Relaxed structures: P3121 GeO2(10-10) on C2/c Nb2O5(100)

1 cell of GeO2(10-10) on 1 of Nb2O5(100), with [1-210] along [010]; the film is strained by −1.2% and −1.9% in the plane and +1.6% along its normal. The learned potential PET-MAD placed the film on the substrate, for up to three pairs of terminations. DFT then relaxed up to 6 Å on each side of the interface, with the rest of the substrate held and the rest of the film rigid, and the same atoms of each slab alone.

The strained slab of P3121 GeO2(10-10) alone (15 Ge and 30 O atoms), relaxed in r2SCAN+rVV10:
45
Lattice="4.868 0 0 0 5.5447 0 0 0 35.84" pbc="T T F"
O 3.045 4.211 7.144
O 2.922 1.351 7.98
Ge 2.201 2.896 7.97
O 0.505 3.064 8.063
Ge 4.253 4.381 8.436
O 0.183 0.262 8.912
O 3.194 3.283 9.525
Ge 3.843 1.406 9.655
O 2.696 0.205 10.246
O 4.835 1.914 11.048
O 0.487 4.619 11.54
Ge 2.15 5.098 11.75
Ge 4.573 3.209 12.223
O 2.911 3.676 12.444
O 2.377 0.886 12.828
O 0.319 2.732 13.779
Ge 1.351 1.371 14.15
O 0.322 0.005 14.52
O 2.374 1.859 15.473
O 2.912 4.614 15.859
Ge 4.574 5.081 16.078
Ge 2.139 3.209 16.559
O 0.477 3.676 16.78
O 4.811 0.886 17.165
O 2.753 2.732 18.115
Ge 3.784 1.371 18.487
O 2.756 0.005 18.856
O 4.809 1.859 19.809
O 0.478 4.614 20.196
Ge 2.14 5.081 20.415
Ge 4.573 3.209 20.895
O 2.911 3.676 21.116
O 2.377 0.886 21.501
O 0.326 2.742 22.45
Ge 1.367 1.39 22.824
O 0.383 0.008 23.268
O 2.45 1.89 24.094
O 2.981 4.657 24.743
Ge 4.671 5.08 24.834
Ge 2.226 3.168 25.259
O 0.562 3.641 25.464
O 4.853 0.899 25.918
O 2.793 2.621 26.815
Ge 3.811 1.296 27.281
O 3.819 0.526 28.707

The interface (15 Ge, 12 Nb and 60 O atoms), relaxed in r2SCAN+rVV10:
87
Lattice="4.868 0 0 0 5.5447 0 0 0 53.76" pbc="T T F"
O 4.728 2.349 7.286
O 0.142 5.122 7.29
Nb 3.782 0.767 8.088
O 2.331 2.125 8.072
Nb 1.077 3.539 8.087
O 2.537 4.896 8.069
O 4.353 0.87 9.878
O 0.513 3.641 9.879
O 2.152 0.005 11.215
O 2.714 2.777 11.215
Nb 3.685 1.32 11.616
Nb 1.184 4.093 11.616
O 0.352 2.2 12.422
O 4.516 4.972 12.422
O 2.786 1.142 13.514
O 2.082 3.915 13.514
Nb 1.259 2.033 14.329
Nb 3.609 4.805 14.329
O 0.276 0.571 14.711
O 4.592 3.344 14.711
O 1.948 2.5 16.051
O 2.92 5.272 16.051
O 4.592 1.657 17.39
O 0.276 4.429 17.39
Nb 3.609 0.195 17.772
Nb 1.259 2.967 17.772
O 2.082 1.086 18.588
O 2.786 3.858 18.588
O 4.522 0.034 19.691
O 0.353 2.796 19.683
Nb 3.67 3.698 20.445
Nb 1.154 0.935 20.558
O 2.718 2.239 20.883
O 2.176 5.01 20.883
O 4.464 4.11 22.19
O 0.551 1.373 22.28
O 2.541 0.178 23.493
O 2.22 3.066 23.864
Nb 3.735 4.36 23.859
Nb 1.264 1.45 24.148
O 0.035 5.544 24.751
O 4.597 2.715 24.892
O 2.228 1.252 25.89
Ge 3.548 2.3 26.26
O 2.86 3.913 26.544
O 4.646 1.88 27.532
O 0.446 4.704 27.927
Ge 2.12 4.289 28.08
Ge 4.537 0.546 28.644
O 2.881 0.082 28.901
O 2.314 2.851 29.067
O 0.309 1.065 30.173
Ge 1.357 2.433 30.46
O 0.365 3.827 30.826
O 2.415 1.987 31.772
O 2.952 4.776 32.159
Ge 4.615 4.309 32.377
Ge 2.18 0.636 32.858
O 0.518 0.169 33.079
O 4.851 2.959 33.464
O 2.793 1.113 34.414
Ge 3.825 2.474 34.786
O 2.797 3.84 35.155
O 4.849 1.987 36.108
O 0.518 4.776 36.495
Ge 2.181 4.309 36.714
Ge 4.614 0.636 37.194
O 2.952 0.169 37.416
O 2.417 2.959 37.8
O 0.359 1.113 38.751
Ge 1.391 2.474 39.122
O 0.363 3.84 39.492
O 2.415 1.987 40.444
O 2.952 4.776 40.831
Ge 4.615 4.309 41.05
Ge 2.179 0.656 41.533
O 0.525 0.155 41.765
O 0.019 2.914 42.092
O 2.705 1.278 43.07
Ge 3.989 2.386 43.504
O 3.457 4.018 44.097
O 0.123 1.329 44.475
Ge 4.485 5.34 45.092
O 0.973 4.301 45.153
Ge 2.463 3.692 45.77
O 2.692 2.072 45.996
O 3.416 5.047 46.435

The strained slab of P3121 GeO2(10-10) alone (15 Ge and 30 O atoms), relaxed in r2SCAN+rVV10:
45
Lattice="4.868 0 0 0 5.5447 0 0 0 33.6" pbc="T T F"
O 2.653 3.807 6.838
O 2.099 1.043 6.863
Ge 2.816 2.353 7.769
Ge 1.994 5.103 7.782
O 4.461 1.913 8.141
O 0.359 4.776 8.252
Ge 4.457 0.482 9.187
O 2.135 2.77 9.335
O 2.81 5.475 9.321
O 0.272 0.981 10.693
Ge 1.322 2.393 10.81
O 0.347 3.796 11.156
O 2.425 1.986 12.108
O 2.962 4.775 12.495
Ge 4.624 4.309 12.714
Ge 2.189 0.636 13.195
O 0.527 0.168 13.416
O 4.861 2.958 13.801
O 2.803 1.112 14.751
Ge 3.835 2.474 15.123
O 2.806 3.839 15.492
O 4.859 1.986 16.445
O 0.528 4.775 16.832
Ge 2.19 4.309 17.05
Ge 4.623 0.636 17.531
O 2.961 0.168 17.752
O 2.427 2.958 18.137
O 0.369 1.112 19.088
Ge 1.401 2.474 19.459
O 0.372 3.839 19.828
O 2.425 1.986 20.781
O 2.962 4.775 21.168
Ge 4.624 4.309 21.387
Ge 2.189 0.656 21.87
O 0.534 0.155 22.101
O 0.028 2.914 22.428
O 2.714 1.278 23.407
Ge 3.998 2.386 23.841
O 3.466 4.018 24.434
O 0.132 1.329 24.811
Ge 4.494 5.339 25.429
O 0.983 4.301 25.489
Ge 2.473 3.691 26.107
O 2.701 2.072 26.333
O 3.426 5.047 26.772
